Relaxed surfaces of PtBa2 (P-3m1)

Miller indices refer to the conventional cell with roughly a = 4.6 Å, c = 7.5 Å. A slab's termination, or an adsorbate's site, needn't be the most stable one. Unless it was free, the lattice is the bulk crystal's, which may come from another functional.

A (0001) slab (4 Ba and 2 Pt atoms), relaxed in r2SCAN+rVV10:
6
Lattice="4.5367 0 0 -2.2684 3.9289 0 0 0 26.6722" pbc="T T F"
Ba 2.268 1.31 7.906
Pt 0 0 9.546
Ba 0 2.619 11.234
Ba 2.268 1.31 15.438
Pt 0 0 17.126
Ba 0 2.619 18.767
